Relaxed surfaces of BNi12Pd4 (Im-3m)

Miller indices refer to the conventional cell with roughly a = 7.3 Å. A slab's termination, or an adsorbate's site, needn't be the most stable one. Unless it was free, the lattice is the bulk crystal's, which may come from another functional.

A (111) slab (4 B, 48 Ni and 16 Pd atoms, net moment 31.2 μB), relaxed in RPBE with the first 34 atoms held:
68
Lattice="10.5145 0 0 5.2573 9.1058 0 0 0 21.8561" pbc="T T F"
B 0 0 6.455
Pd 2.608 1.506 6.926
Ni 5.257 1.453 6.921
Pd 7.907 1.506 6.926
Ni 3.887 3.826 6.921
Ni 6.627 3.826 6.921
Pd 5.257 6.095 6.926
Pd 10.515 6.071 6.903
Ni 9.195 3.819 7.013
Ni 11.834 3.819 7.013
Ni 7.905 6.053 7.013
Ni 13.124 6.053 7.013
Ni 9.225 8.339 7.013
Ni 11.804 8.339 7.013
Ni 10.515 1.765 7.076
Ni 6.786 8.223 7.076
Ni 14.243 8.223 7.076
B 5.257 3.035 8.036
Ni 10.515 4.462 9.045
Ni 9.122 6.875 9.045
Ni 11.907 6.875 9.045
Pd 0 0 9.109
Ni 2.629 0 9.109
Pd 5.257 0 9.109
Ni 7.886 0 9.109
Ni 1.314 2.276 9.109
Ni 9.2 2.276 9.109
Pd 2.629 4.553 9.109
Pd 7.886 4.553 9.109
Ni 3.943 6.829 9.109
Ni 6.572 6.829 9.109
Ni 3.864 2.231 9.174
Ni 6.65 2.231 9.174
Ni 5.257 4.644 9.174
B 10.515 6.071 10.156
Ni 1.399 0.808 11.19
Ni 9.116 0.808 11.19
Pd 5.257 3.035 11.234
Pd 10.515 3.024 11.233
Ni 5.257 7.491 11.19
Pd 7.876 7.594 11.233
Pd 13.153 7.594 11.233
Ni 3.948 0.761 11.26
Ni 6.567 0.761 11.26
Ni 2.633 3.038 11.26
Ni 7.881 3.038 11.26
Ni 3.943 5.306 11.26
Ni 6.572 5.306 11.26
Ni 9.14 5.277 11.303
Ni 11.889 5.277 11.303
Ni 10.515 7.658 11.303
B 0 0 12.339
Ni 5.257 1.472 13.295
Ni 3.903 3.817 13.295
Ni 6.611 3.817 13.295
Ni 9.154 3.812 13.317
Ni 11.875 3.812 13.317
Ni 7.878 6.022 13.317
Ni 13.151 6.022 13.317
Ni 9.239 8.378 13.317
Ni 11.79 8.378 13.317
Pd 2.649 1.529 13.431
Pd 7.865 1.529 13.431
Ni 10.515 1.599 13.43
Pd 5.257 6.047 13.431
Pd 10.515 6.071 13.446
Ni 6.642 8.307 13.43
Ni 14.387 8.307 13.43

A (111) slab with H2O added as an adsorbate (4 B, 2 H, 48 Ni, 1 O and 16 Pd atoms, net moment 31.7 μB), relaxed in RPBE with the first 34 atoms held:
71
Lattice="10.5145 0 0 5.2573 9.1058 0 0 0 21.8561" pbc="T T F"
B 0 0 6.455
Pd 2.608 1.506 6.926
Ni 5.257 1.453 6.921
Pd 7.907 1.506 6.926
Ni 3.887 3.826 6.921
Ni 6.627 3.826 6.921
Pd 5.257 6.095 6.926
Pd 10.515 6.071 6.903
Ni 9.195 3.819 7.013
Ni 11.834 3.819 7.013
Ni 7.905 6.053 7.013
Ni 13.124 6.053 7.013
Ni 9.225 8.339 7.013
Ni 11.804 8.339 7.013
Ni 10.515 1.765 7.076
Ni 6.786 8.223 7.076
Ni 14.243 8.223 7.076
B 5.257 3.035 8.036
Ni 10.515 4.462 9.045
Ni 9.122 6.875 9.045
Ni 11.907 6.875 9.045
Pd 0 0 9.109
Ni 2.629 0 9.109
Pd 5.257 0 9.109
Ni 7.886 0 9.109
Ni 1.314 2.276 9.109
Ni 9.2 2.276 9.109
Pd 2.629 4.553 9.109
Pd 7.886 4.553 9.109
Ni 3.943 6.829 9.109
Ni 6.572 6.829 9.109
Ni 3.864 2.231 9.174
Ni 6.65 2.231 9.174
Ni 5.257 4.644 9.174
B 10.515 6.07 10.154
Ni 1.406 0.803 11.189
Ni 3.954 0.758 11.249
Ni 6.561 0.758 11.249
Ni 9.109 0.803 11.189
Pd 5.257 3.039 11.227
Ni 5.257 7.548 11.22
Pd 7.885 7.59 11.221
Pd 13.144 7.59 11.221
Ni 2.636 3.041 11.251
Ni 7.879 3.041 11.251
Pd 10.515 2.99 11.287
Ni 3.95 5.321 11.255
Ni 6.565 5.321 11.255
Ni 9.145 5.265 11.297
Ni 11.884 5.265 11.297
Ni 10.515 7.656 11.301
B 10.515 0.107 12.388
Ni 5.257 1.47 13.288
Ni 3.913 3.827 13.288
Ni 6.602 3.827 13.288
Ni 9.121 3.834 13.314
Ni 11.908 3.834 13.314
Ni 7.877 6.029 13.307
Ni 13.152 6.029 13.307
Ni 9.236 8.377 13.31
Ni 11.793 8.377 13.31
Pd 2.666 1.534 13.41
Pd 7.848 1.534 13.41
Pd 5.257 6.055 13.433
Pd 10.515 6.07 13.444
Ni 6.647 8.304 13.392
Ni 14.382 8.304 13.392
Ni 10.515 1.648 13.601
O 10.515 1.57 15.806
H 0.772 1.006 15.999
H 9.743 1.006 15.999

A (111) slab with H2O added as an adsorbate (4 B, 2 H, 48 Ni, 1 O and 16 Pd atoms, net moment 31.7 μB), relaxed in RPBE with the first 34 atoms held:
71
Lattice="10.5145 0 0 5.2573 9.1058 0 0 0 21.8561" pbc="T T F"
Pd 2.649 1.529 5.926
Pd 7.866 1.529 5.926
Ni 10.515 1.597 5.915
Pd 5.257 6.047 5.926
Pd 10.515 6.071 5.906
Ni 6.641 8.307 5.915
Ni 14.388 8.307 5.915
Ni 9.151 3.811 6.024
Ni 11.878 3.811 6.024
Ni 7.876 6.02 6.024
Ni 13.153 6.02 6.024
Ni 9.239 8.381 6.024
Ni 11.79 8.381 6.024
Ni 5.257 1.465 6.057
Ni 3.898 3.82 6.057
Ni 6.617 3.82 6.057
B 0 0 7.006
Ni 9.122 5.266 8.036
Ni 11.907 5.266 8.036
Ni 10.515 7.679 8.036
Ni 3.943 0.759 8.1
Ni 6.572 0.759 8.1
Ni 2.629 3.035 8.1
Pd 5.257 3.035 8.1
Ni 7.886 3.035 8.1
Pd 10.515 3.035 8.1
Ni 3.943 5.312 8.1
Ni 6.572 5.312 8.1
Pd 7.886 7.588 8.1
Pd 13.143 7.588 8.1
Ni 1.393 0.804 8.165
Ni 9.122 0.804 8.165
Ni 5.257 7.497 8.165
B 10.515 6.071 9.174
Ni 3.829 2.208 10.216
Ni 6.597 2.24 10.206
Ni 9.139 2.285 10.189
Ni 11.844 2.311 10.211
Pd 7.858 4.534 10.204
Ni 5.246 4.645 10.175
Ni 6.562 6.78 10.179
Ni 7.931 9.097 10.205
Pd 10.537 9.103 10.212
Pd 0.054 0.027 10.313
Ni 7.913 0.005 10.255
Ni 10.504 4.476 10.309
Pd 2.667 4.555 10.26
Ni 9.127 6.848 10.322
Ni 11.905 6.86 10.294
Ni 14.473 6.86 10.252
B 5.165 3.074 11.363
Ni 10.399 1.915 12.227
Ni 6.912 8.028 12.214
Ni 9.149 3.883 12.339
Ni 11.809 3.851 12.304
Ni 13.185 6.169 12.307
Ni 9.287 8.326 12.318
Ni 11.907 8.349 12.312
Ni 5.199 1.427 12.391
Pd 7.858 1.539 12.41
Ni 6.613 3.806 12.414
Ni 7.942 5.948 12.351
Pd 5.274 6.045 12.391
Ni 14.496 8.377 12.365
Pd 2.415 1.379 12.459
Pd 10.564 6.096 12.461
Ni 3.805 3.779 12.579
B 0.442 0.222 12.713
O 3.685 3.782 14.775
H 3.087 3.035 14.964
H 3.168 4.577 15

A (111) slab with NH3 added as an adsorbate (4 B, 3 H, 1 N, 48 Ni and 16 Pd atoms, net moment 31.5 μB), relaxed in RPBE with the first 34 atoms held:
72
Lattice="10.5145 0 0 5.2573 9.1058 0 0 0 21.8561" pbc="T T F"
Pd 2.649 1.529 5.926
Pd 7.866 1.529 5.926
Ni 10.515 1.597 5.915
Pd 5.257 6.047 5.926
Pd 10.515 6.071 5.906
Ni 6.641 8.307 5.915
Ni 14.388 8.307 5.915
Ni 9.151 3.811 6.024
Ni 11.878 3.811 6.024
Ni 7.876 6.02 6.024
Ni 13.153 6.02 6.024
Ni 9.239 8.381 6.024
Ni 11.79 8.381 6.024
Ni 5.257 1.465 6.057
Ni 3.898 3.82 6.057
Ni 6.617 3.82 6.057
B 0 0 7.006
Ni 9.122 5.266 8.036
Ni 11.907 5.266 8.036
Ni 10.515 7.679 8.036
Ni 3.943 0.759 8.1
Ni 6.572 0.759 8.1
Ni 2.629 3.035 8.1
Pd 5.257 3.035 8.1
Ni 7.886 3.035 8.1
Pd 10.515 3.035 8.1
Ni 3.943 5.312 8.1
Ni 6.572 5.312 8.1
Pd 7.886 7.588 8.1
Pd 13.143 7.588 8.1
Ni 1.393 0.804 8.165
Ni 9.122 0.804 8.165
Ni 5.257 7.497 8.165
B 10.515 6.071 9.174
Pd 0 0 10.201
Ni 2.626 0.008 10.244
Pd 5.257 0.008 10.23
Ni 7.889 0.008 10.244
Ni 3.855 2.226 10.191
Ni 6.659 2.226 10.19
Ni 1.32 2.27 10.244
Ni 9.195 2.27 10.244
Pd 2.635 4.549 10.23
Pd 7.879 4.549 10.23
Ni 5.257 4.655 10.191
Ni 3.951 6.828 10.244
Ni 6.563 6.828 10.244
Ni 10.514 4.473 10.3
Ni 9.131 6.87 10.3
Ni 11.898 6.87 10.3
B 5.257 3.035 11.337
Ni 10.514 1.577 12.317
Ni 9.237 3.764 12.315
Ni 11.792 3.763 12.315
Ni 7.878 6.117 12.315
Ni 13.151 6.118 12.315
Ni 6.623 8.317 12.316
Ni 9.156 8.331 12.315
Ni 11.873 8.33 12.315
Ni 14.406 8.318 12.317
Ni 5.257 1.436 12.425
Pd 2.619 1.512 12.441
Pd 7.895 1.512 12.441
Ni 3.872 3.835 12.425
Ni 6.642 3.835 12.425
Pd 5.257 6.082 12.441
Pd 10.514 6.071 12.44
B 0.001 0 13.454
N 10.513 0.001 15.063
H 0.832 0.484 15.42
H 9.677 0.484 15.416
H 5.254 8.143 15.42

A (111) slab (4 B, 48 Ni and 16 Pd atoms, net moment 31.5 μB), relaxed in RPBE with the first 34 atoms held:
68
Lattice="10.5145 0 0 5.2573 9.1058 0 0 0 21.8561" pbc="T T F"
Pd 2.649 1.529 5.926
Pd 7.866 1.529 5.926
Ni 10.515 1.597 5.915
Pd 5.257 6.047 5.926
Pd 10.515 6.071 5.906
Ni 6.641 8.307 5.915
Ni 14.388 8.307 5.915
Ni 9.151 3.811 6.024
Ni 11.878 3.811 6.024
Ni 7.876 6.02 6.024
Ni 13.153 6.02 6.024
Ni 9.239 8.381 6.024
Ni 11.79 8.381 6.024
Ni 5.257 1.465 6.057
Ni 3.898 3.82 6.057
Ni 6.617 3.82 6.057
B 0 0 7.006
Ni 9.122 5.266 8.036
Ni 11.907 5.266 8.036
Ni 10.515 7.679 8.036
Ni 3.943 0.759 8.1
Ni 6.572 0.759 8.1
Ni 2.629 3.035 8.1
Pd 5.257 3.035 8.1
Ni 7.886 3.035 8.1
Pd 10.515 3.035 8.1
Ni 3.943 5.312 8.1
Ni 6.572 5.312 8.1
Pd 7.886 7.588 8.1
Pd 13.143 7.588 8.1
Ni 1.393 0.804 8.165
Ni 9.122 0.804 8.165
Ni 5.257 7.497 8.165
B 10.515 6.071 9.174
Ni 2.648 0.008 10.217
Pd 5.257 0.016 10.211
Ni 7.866 0.008 10.217
Ni 3.849 2.222 10.182
Ni 6.665 2.222 10.182
Ni 1.331 2.289 10.217
Ni 9.183 2.289 10.217
Pd 2.642 4.545 10.211
Pd 7.872 4.545 10.211
Ni 5.257 4.662 10.182
Ni 3.94 6.808 10.217
Ni 6.574 6.808 10.217
Pd 0 0 10.35
Ni 10.514 4.478 10.317
Ni 9.135 6.867 10.317
Ni 11.894 6.867 10.317
B 5.257 3.035 11.302
Ni 10.514 1.846 12.269
Ni 9.17 3.839 12.328
Ni 11.859 3.838 12.328
Ni 7.909 6.022 12.328
Ni 13.12 6.022 12.328
Ni 6.856 8.183 12.268
Ni 14.173 8.184 12.269
Ni 9.254 8.351 12.328
Ni 11.775 8.351 12.328
Pd 2.592 1.497 12.416
Ni 5.257 1.459 12.421
Pd 7.921 1.497 12.416
Ni 3.892 3.824 12.421
Ni 6.622 3.824 12.421
Pd 5.257 6.112 12.416
Pd 10.514 6.071 12.468
B 0.001 0 12.649
